Relaxed structures: Fm-3m BaF2(111) on Fm-3m ThO2(111)

3 cells of BaF2(111) on 4 of ThO2(111), with [11-2] along [10-1]; the film is strained by +4.9% and +4.9% in the plane and −3.8% along its normal. The learned potential PET-MAD placed the film on the substrate, for up to three pairs of terminations. DFT then relaxed up to 6 Å on each side of the interface, with the rest of the substrate held and the rest of the film rigid, and the same atoms of each slab alone.

The interface (18 Ba, 36 F, 48 O and 24 Th atoms), relaxed in r2SCAN+rVV10:
126
Lattice="7.9049 0 0 -3.9524 6.8458 0 0 0 51.84" pbc="T T F"
O 3.948 0.001 6.806
O 7.9 0.001 6.806
O 1.972 3.424 6.806
O 5.924 3.424 6.806
Th 1.973 1.14 7.542
Th 5.926 1.14 7.542
Th -0.003 4.563 7.542
Th 3.95 4.563 7.542
O -0.001 2.284 8.382
O 3.951 2.284 8.382
O -1.977 5.707 8.382
O 1.975 5.707 8.382
O 1.976 1.141 9.893
O 5.929 1.141 9.893
O 0 4.563 9.893
O 3.953 4.563 9.893
Th -0.002 2.282 10.71
Th 3.95 2.282 10.71
Th -1.978 5.705 10.71
Th 1.974 5.705 10.71
O 0 0 11.527
O 3.952 0 11.527
O -1.976 3.423 11.527
O 1.976 3.423 11.527
O 0 2.282 13.141
O 3.952 2.282 13.141
O -1.976 5.705 13.141
O 1.976 5.705 13.141
Th 0 0 13.948
Th 3.952 0 13.948
Th -1.976 3.423 13.948
Th 1.976 3.423 13.948
O 1.976 1.141 14.754
O 5.929 1.141 14.754
O 0 4.564 14.754
O 3.952 4.564 14.754
O 0 0 16.368
O 3.952 0 16.368
O -1.976 3.423 16.368
O 1.976 3.423 16.368
Th 1.976 1.141 17.175
Th 5.929 1.141 17.175
Th 0 4.564 17.175
Th 3.952 4.564 17.175
O 0 2.282 17.982
O 3.952 2.282 17.982
O -1.976 5.705 17.982
O 1.976 5.705 17.982
O 1.981 1.138 19.6
O 5.925 1.145 19.598
O -0.011 4.566 19.595
O 3.96 4.56 19.598
Th 0.015 2.276 20.413
Th 3.939 2.286 20.396
Th -1.982 5.711 20.393
Th 1.986 5.699 20.416
O 7.897 0 21.215
O -1.965 3.414 21.224
O 1.954 3.444 21.217
O 0.019 6.834 21.227
O 3.875 2.28 22.74
O 0.036 2.264 22.841
O -1.973 5.728 22.769
O 2.012 5.697 22.857
Th -1.95 3.421 23.537
Th 3.931 0.025 23.566
Th 2.004 3.415 23.701
Th 3.942 6.816 23.677
O 5.768 1.256 24.369
O 4.083 4.462 24.389
O 1.979 1.094 24.495
O 0.026 4.615 24.471
F 3.456 6.718 25.968
F 2.236 3.401 26.223
F -1.576 5.683 27.078
Ba 1.292 1.139 27.241
Ba 4.864 3.607 27.205
Ba 0.999 5.527 27.201
F 3.939 1.191 27.913
F -0.322 3.201 27.95
F 3.412 5.359 28.241
F 5.003 3.359 29.844
F 0.953 5.615 29.836
F 1.101 1.072 29.862
Ba 3.709 1.068 30.64
Ba -0.293 3.345 30.631
Ba 3.683 5.633 30.712
F 6.313 1.063 31.46
F 2.361 3.345 31.46
F -1.592 5.627 31.46
F 3.679 1.066 33.289
F -0.273 3.348 33.289
F 3.679 5.63 33.289
Ba 6.315 1.065 34.084
Ba 2.362 3.347 34.084
Ba -1.59 5.629 34.084
F 1.043 1.063 34.878
F 4.996 3.345 34.878
F 1.043 5.627 34.878
F 6.314 1.066 36.707
F 2.362 3.348 36.707
F -1.59 5.63 36.707
Ba 1.045 1.065 37.502
Ba 4.997 3.347 37.502
Ba 1.045 5.629 37.502
F 3.678 1.063 38.296
F -0.274 3.345 38.296
F 3.678 5.627 38.296
F 1.045 1.066 40.126
F 4.997 3.348 40.126
F 1.045 5.63 40.126
Ba 3.671 1.064 40.93
Ba -0.282 3.346 40.93
Ba 3.671 5.628 40.93
F 6.313 1.065 41.74
F 2.361 3.346 41.74
F -1.592 5.628 41.74
F 3.679 1.06 43.529
F -0.274 3.342 43.529
F 3.679 5.624 43.529
Ba 6.309 1.057 44.325
Ba 2.357 3.339 44.325
Ba -1.595 5.621 44.325
F 1.045 1.059 44.999
F 4.997 3.341 44.999
F 1.045 5.622 44.999

The strained slab of Fm-3m BaF2(111) alone (18 Ba and 36 F atoms), relaxed in r2SCAN+rVV10:
54
Lattice="7.9049 0 0 -3.9524 6.8458 0 0 0 32" pbc="T T F"
F 6.317 1.058 6.795
F 2.365 3.34 6.795
F -1.588 5.622 6.795
Ba 1.046 1.056 7.469
Ba 4.999 3.338 7.469
Ba 1.046 5.62 7.469
F 3.681 1.055 8.265
F -0.272 3.337 8.265
F 3.681 5.619 8.265
F 1.048 1.057 10.054
F 5 3.339 10.054
F 1.048 5.62 10.054
Ba 3.681 1.055 10.863
Ba -0.271 3.337 10.863
Ba 3.681 5.619 10.863
F 6.316 1.054 11.666
F 2.364 3.336 11.666
F -1.589 5.618 11.666
F 3.683 1.057 13.495
F -0.27 3.339 13.495
F 3.683 5.621 13.495
Ba 6.318 1.057 14.29
Ba 2.365 3.338 14.29
Ba -1.587 5.62 14.29
F 1.046 1.054 15.084
F 4.999 3.336 15.084
F 1.046 5.618 15.084
F 6.318 1.057 16.913
F 2.365 3.339 16.913
F -1.587 5.621 16.913
Ba 1.048 1.057 17.708
Ba 5 3.338 17.708
Ba 1.048 5.62 17.708
F 3.681 1.054 18.502
F -0.271 3.336 18.502
F 3.681 5.618 18.502
F 1.048 1.057 20.331
F 5 3.339 20.331
F 1.048 5.621 20.331
Ba 3.674 1.055 21.136
Ba -0.279 3.337 21.136
Ba 3.674 5.619 21.136
F 6.316 1.056 21.946
F 2.364 3.338 21.946
F -1.589 5.62 21.946
F 3.682 1.051 23.735
F -0.27 3.333 23.735
F 3.682 5.615 23.735
Ba 6.313 1.048 24.531
Ba 2.36 3.33 24.531
Ba -1.592 5.612 24.531
F 1.048 1.05 25.205
F 5 3.332 25.205
F 1.048 5.614 25.205
